Relaxed structures: amorphous Co85Ta8B7

A learned potential made each cell by melting and quenching, and DFT then relaxed it at 0 K.

A cell of the glass, with its volume free (7 B, 85 Co and 8 Ta atoms), relaxed in r2SCAN:
100
Lattice="10.3423 0 0 0 10.3423 0 0 0 10.3423" pbc="T T T"
Co 1.485 0.498 0.255
Co 8.996 3.826 0.297
Co 1.288 6.876 0.28
Co 8.163 8.278 0.385
B 3.174 1.65 0.492
Co 3.696 3.573 0.547
Co 7.405 2.07 0.823
Co 5.201 5.699 0.913
Co 6.346 9.963 1.029
Co 8.853 0.078 1.07
Co 9.462 6.234 1.088
Co 2.585 8.62 1.145
Co 0.13 8.732 1.126
Co 3.907 0.216 1.723
Co 7.31 4.613 1.679
Ta 1.251 4.697 1.673
Co 3.166 6.32 1.717
Co 4.97 8.111 1.71
Ta 10.042 2.118 2.043
Co 6.979 6.87 1.992
B 5.718 1.224 2.069
Co 5.583 3.193 2.126
Co 2.217 2.233 2.16
Co 1.612 10.188 2.557
Co 7.715 9.045 2.719
Co 9.354 4.603 2.832
Co 7.676 1.057 2.911
Co 3.653 4.05 2.941
Co 9.182 7.385 2.953
Co 1.184 7.666 3.003
Co 5.611 9.971 3.329
Co 5.058 6.022 3.449
Co 9.826 9.787 3.523
Co 7.638 3.293 3.642
Ta 3.522 8.34 3.628
Co 3.487 0.919 3.948
Co 2.362 5.702 3.905
Co 0.775 3.682 3.999
Co 7.686 5.801 4.068
Co 1.074 1.361 4.242
Co 6.268 7.921 4.195
Co 5.813 1.697 4.322
Co 10.296 6.07 4.472
Co 5.678 4.023 4.621
Co 9.125 1.887 4.745
Co 1.728 9.41 4.85
Co 2.83 3.022 4.874
B 0.191 8.107 4.901
Co 7.758 10.179 4.933
Co 8.548 7.869 5.273
Co 9.13 4.201 5.469
Co 3.871 5.004 5.533
Co 4.605 9.837 5.489
Co 1.938 7.16 5.684
Co 4.447 7.357 5.701
Co 10.15 0.083 5.814
Co 1.425 4.895 5.992
Co 7.282 3.043 6.19
Ta 6.477 5.979 6.227
Co 4.585 2.138 6.262
Co 0.61 2.656 6.345
Ta 2.459 0.848 6.431
Co 6.472 8.769 6.399
Co 6.613 0.866 6.628
Ta 9.637 6.228 6.948
Co 0.502 8.631 7.054
Co 8.88 1.305 7.25
Co 8.574 9.285 7.231
Co 2.964 8.631 7.264
Co 2.859 3.639 7.436
Co 5.405 3.932 7.444
Co 3.638 6.017 7.531
Co 4.667 0.043 7.789
B 1.101 4.531 7.935
Co 9.558 3.427 7.998
Co 5.082 8.003 7.976
Co 7.715 4.789 8.074
Co 1.515 6.669 8.091
Co 7.499 7.418 8.147
Co 0.763 0.876 8.224
B 5.408 1.876 8.22
Co 7.276 2.466 8.644
B 2.662 10.281 8.565
Co 3.355 1.761 8.861
Co 5.546 5.855 8.862
B 4.159 4.042 8.976
Ta 6.966 10.219 9
Co 9.747 7.477 9.215
Co 1.54 8.801 9.271
Co 9.638 9.753 9.257
Co 10.316 5.243 9.421
Co 2.565 5.135 9.613
Co 9.296 1.657 9.736
Ta 1.239 2.914 9.755
Co 3.607 7.274 9.771
Co 4.126 9.577 9.905
Co 6.046 3.857 10.034
Co 7.646 5.965 10.053
Co 6.022 7.863 10.079
Co 5.243 1.566 10.341

A cell of the glass, with its volume free (7 B, 85 Co and 8 Ta atoms), relaxed in r2SCAN:
100
Lattice="10.3517 0 0 0 10.3517 0 0 0 10.3517" pbc="T T T"
Co 5.425 1.164 0.028
Co 8.044 4.199 0.096
B 5.837 7.488 0.066
Co 8.232 8.089 0.285
Co 9.881 10.174 0.447
Co 9.496 5.976 0.617
Co 4.159 6.12 0.607
Co 3.261 0.933 0.771
Co 0.179 3.885 0.811
Co 1.812 5.652 0.753
Ta 4.151 8.902 0.859
Co 1.096 1.743 1.099
Co 2.849 3.548 1.068
Co 7.569 0.167 1.24
Co 0.184 7.931 1.254
Ta 6.838 5.849 1.39
Co 9.199 1.989 1.519
Co 6.887 2.631 1.616
Co 1.554 9.811 1.751
Co 6.531 8.393 1.917
Co 4.6 2.312 2.036
Co 2.424 7.528 2.093
Co 8.723 4.168 2.45
Co 5.067 4.503 2.354
Co 5.531 0.257 2.5
Co 8.599 7.063 2.641
Co 9.309 9.537 2.639
Co 3.035 5.296 2.792
Co 4.72 7.07 2.768
Co 2.499 1.58 2.952
Ta 0.543 5.968 3.001
Co 3.437 9.585 3.135
Co 0.751 3.357 3.175
Co 8.05 1.456 3.508
Co 0.357 0.843 3.556
B 3.732 3.341 3.693
Co 6.135 2.922 3.815
Co 0.867 8.615 3.812
Co 7.267 9.604 3.769
Co 7.037 5.217 3.856
Co 6.462 7.42 4.203
Co 4.358 1.344 4.283
Co 9.179 5.085 4.546
Co 4.924 5.391 4.72
Ta 3.047 7.436 4.66
Co 2.526 4.56 4.834
Co 9.648 2.505 4.942
Ta 9.071 7.688 4.892
Co 4.963 9.479 4.88
Co 2.354 10.322 5.008
Co 1.973 2.306 5.202
B 0.596 4.221 5.205
Co 9.117 10.298 5.299
Co 0.938 6.374 5.376
Co 6.69 1.158 5.52
Co 4.625 3.198 5.671
B 0.541 0.815 5.759
Co 7.034 3.725 5.818
Co 6.957 8.975 6.065
Co 5.251 7.268 6.266
Co 0.874 8.871 6.265
Co 7.377 6.16 6.489
Co 4.323 0.854 6.596
Co 9.274 4.219 6.604
Co 3.327 5.792 6.609
Co 3.312 8.928 6.678
B 8.081 0.015 7.035
Co 8.419 1.995 7.141
Co 0.489 2.454 7.146
Co 3.016 3.196 7.24
Co 1.256 4.725 7.19
Co 9.895 6.443 7.178
B 5.185 9.174 7.183
Co 5.262 4.878 7.347
Co 8.869 8.451 7.25
Co 2.122 0.704 7.367
Co 10.134 0.146 7.613
Co 1.815 7.15 7.607
Co 5.676 2.52 7.766
Co 6.319 0.308 7.938
Co 7.431 4.126 8.132
Co 6.788 8.027 8.271
B 2.088 9.057 8.254
Ta 4.242 7.429 8.633
Co 9.73 4.063 8.831
Co 8.439 6.355 8.915
Co 3.971 10.008 8.855
Co 3.112 5.107 8.996
Co 3.567 1.991 9.072
Co 0.008 8.369 9.051
Co 8.389 9.896 9.094
Co 6.224 5.895 9.236
Co 0.688 5.982 9.223
Co 1.602 3.297 9.309
Co 10.152 1.744 9.36
Ta 7.673 1.894 9.609
Co 1.577 0.091 9.654
Co 2.127 7.949 10.041
Co 6.235 9.426 9.968
Ta 5.232 3.758 10.054

A cell of the glass, with its volume free (7 B, 85 Co and 8 Ta atoms), relaxed in r2SCAN:
100
Lattice="10.3512 0 0 0 10.3512 0 0 0 10.3512" pbc="T T T"
Co 0.63 0.169 0.327
Co 7.544 6.81 0.333
B 8.926 3.811 0.522
Co 2.913 4.944 0.481
Co 10.271 2.384 0.648
Ta 2.385 2.473 0.655
Co 4.678 1.115 0.768
Co 6.7 0.075 1.097
Co 8.046 2.023 1.123
B 8.9 10.28 1.071
Co 5.693 5.81 1.154
Co 1.692 7.117 1.373
Co 5.721 8.091 1.36
Co 4.888 3.6 1.502
B 3.655 8.471 1.512
Ta 0.625 4.628 1.663
Co 9.581 6.654 1.686
Co 2.525 10.295 1.751
Co 7.579 4.429 1.945
Co 8.142 8.561 1.96
Co 3.744 6.462 2.292
Co 10.293 0.813 2.431
Co 0.431 8.878 2.464
Co 4.689 9.918 2.631
Co 3.585 1.753 2.921
Ta 6.285 1.939 2.936
Co 1.357 2.523 2.924
Co 3.057 4.255 2.923
Co 9.207 2.899 3.036
Co 7.447 6.547 3.025
B 6.545 9.52 2.978
Co 8.184 0.353 3.062
Co 5.486 5.142 3.33
Co 2.804 8.382 3.413
Co 9.4 5.188 3.61
Co 1.303 6.463 3.555
Co 1.626 0.213 3.918
Co 9.511 7.58 3.884
Ta 5.316 7.714 4.036
Co 7.289 3.962 4.283
Co 4.702 3.268 4.433
Co 7.571 8.633 4.48
Co 1.37 4.319 4.613
Co 3.343 5.916 4.722
Co 6.251 0.254 4.812
Co 0.211 1.943 4.841
Co 9.758 10.005 4.786
Co 8.209 1.778 4.991
Ta 3.792 10.157 4.967
Co 2.557 2.25 5.091
B 6.35 2.42 5.437
Co 9.514 3.847 5.487
Co 8.011 5.922 5.494
Ta 1.386 8.348 5.56
Co 0.051 6.113 5.651
Co 5.671 4.995 5.777
B 7.993 10.184 5.918
Co 3.886 7.774 6.119
Co 8.901 8.029 6.174
Co 4.709 1.633 6.254
Co 3.403 4.045 6.267
Co 1.394 0.647 6.413
Co 6.323 7.074 6.507
Co 7.661 3.621 6.738
B 10.168 9.604 6.722
Co 1.931 5.878 6.923
Co 9.501 1.32 6.984
Co 0.955 3.34 6.957
Ta 5.984 9.341 7.117
Co 7.087 1.355 7.219
Co 3.292 9.862 7.42
Co 4.37 5.947 7.501
Co 5.418 3.407 7.631
Co 9.537 5.148 7.603
Co 2.927 2.113 7.745
Co 0.175 7.521 7.809
Co 8.561 9.597 7.896
Co 6.995 5.277 8.164
Co 2.713 7.75 8.186
Co 8.133 7.274 8.25
Co 0.953 9.673 8.371
Co 4.906 0.879 8.481
Co 2.814 4.35 8.561
Co 0.739 1.707 8.773
Co 8.783 3.051 8.831
Co 5.776 7.359 8.963
Co 0.671 4.015 9.366
Co 8.917 0.734 9.508
Co 4.991 5.071 9.495
Co 1.25 6.285 9.492
Co 2.786 0.558 9.561
Co 6.695 1.644 9.572
Co 4.439 2.866 9.652
Co 7.271 9.004 9.791
Co 9.179 5.484 9.867
Co 4.671 9.311 9.87
Co 6.889 3.893 10.132
Ta 9.785 8.366 10.174
Co 2.178 8.749 10.242
Co 3.823 7.04 10.252

A cell of the glass, with its volume free (7 B, 85 Co and 8 Ta atoms), relaxed in r2SCAN:
100
Lattice="10.3455 0 0 0 10.3455 0 0 0 10.3455" pbc="T T T"
Co 10.193 6.863 0.229
Co 3.478 9.769 0.246
Co 5.752 1.134 0.335
Co 4.99 3.346 0.428
B 7.816 1.466 0.645
Ta 9.764 3.163 0.605
Co 5.437 5.685 0.612
Ta 1.433 0.964 0.776
Co 1.296 4.983 0.757
B 3.923 1.377 1.154
Co 7.623 9.788 1.153
Co 6.63 7.51 1.298
Co 10.175 9.154 1.293
Co 2.783 3.06 1.551
Co 7.003 3.099 1.565
Co 4.334 7.752 1.585
Co 3.447 5.498 1.769
Co 9.376 1.108 1.931
Co 5.195 9.977 1.979
Co 1.097 6.893 2.148
Co 2.232 8.836 2.056
B 5.397 4.396 2.326
Co 7.285 5.266 2.348
Co 9.826 4.977 2.396
Ta 8.766 7.273 2.435
Co 3.127 0.632 2.816
Co 7.133 1.023 2.833
Co 4.98 2.305 2.754
Co 0.881 2.456 3.054
Co 0.768 0.119 3.171
Co 1.685 4.704 3.177
Co 8.536 3.264 3.3
B 0.325 8.494 3.289
Co 6.707 8.861 3.37
Co 8.851 9.628 3.356
B 3.001 2.495 3.617
Co 2.967 6.748 3.667
Co 3.93 4.315 3.762
Ta 5.64 6.524 3.753
Co 4.188 8.755 3.761
Co 5.334 0.382 4.3
Co 9.353 1.403 4.322
Co 6.331 4.077 4.285
Co 0.257 6.677 4.331
Co 8.386 5.4 4.502
Co 2.034 8.832 4.548
Co 0.084 4.027 4.742
Co 2.041 0.957 4.93
Co 7.013 1.982 4.968
Co 10.239 9.542 5.237
Co 4.585 2.397 5.264
Co 2.421 3.247 5.392
Ta 8.376 7.725 5.436
Co 2.002 5.504 5.486
Co 5.878 8.6 5.53
Co 7.81 10.222 5.51
Co 8.547 3.474 5.937
Co 4.406 5.013 5.908
Co 3.65 7.278 5.94
Co 3.743 9.729 5.974
Co 1.105 7.709 6.334
Co 9.981 1.475 6.436
Co 9.97 5.661 6.501
Co 6.323 6.326 6.533
Co 5.745 0.544 6.647
B 1.522 1.891 6.655
Co 6.156 3.464 6.681
Co 1.539 10.098 6.944
Co 0.83 3.717 7.077
Co 3.349 1.424 7.185
Co 7.722 1.625 7.364
Co 3.546 3.722 7.635
Co 4.997 8.219 7.634
Co 7.129 8.881 7.604
Ta 9.491 9.654 7.681
Co 7.88 4.788 7.777
Co 2.029 5.75 7.788
Co 8.579 6.971 7.897
Co 2.778 8.425 8.059
Co 4.218 6.211 8.228
Co 9.368 2.993 8.353
Co 0.431 7.381 8.405
Co 5.419 2.182 8.457
Co 0.867 1.376 8.592
Co 4.576 10.278 8.566
Co 5.697 4.571 8.743
B 2.481 0.098 8.851
Co 10.252 5.152 8.938
Co 6.484 6.91 9.031
Co 7.175 0.231 9.119
Co 1.529 3.438 9.37
Co 3.367 1.885 9.608
Co 7.375 2.842 9.555
Co 0.966 9.279 9.579
Co 3.372 4.66 9.833
Co 9.347 0.63 9.908
Co 8.465 8.344 9.874
Co 5.755 8.883 10.045
Ta 2.594 7.147 10.225
Ta 8.019 5.352 10.31
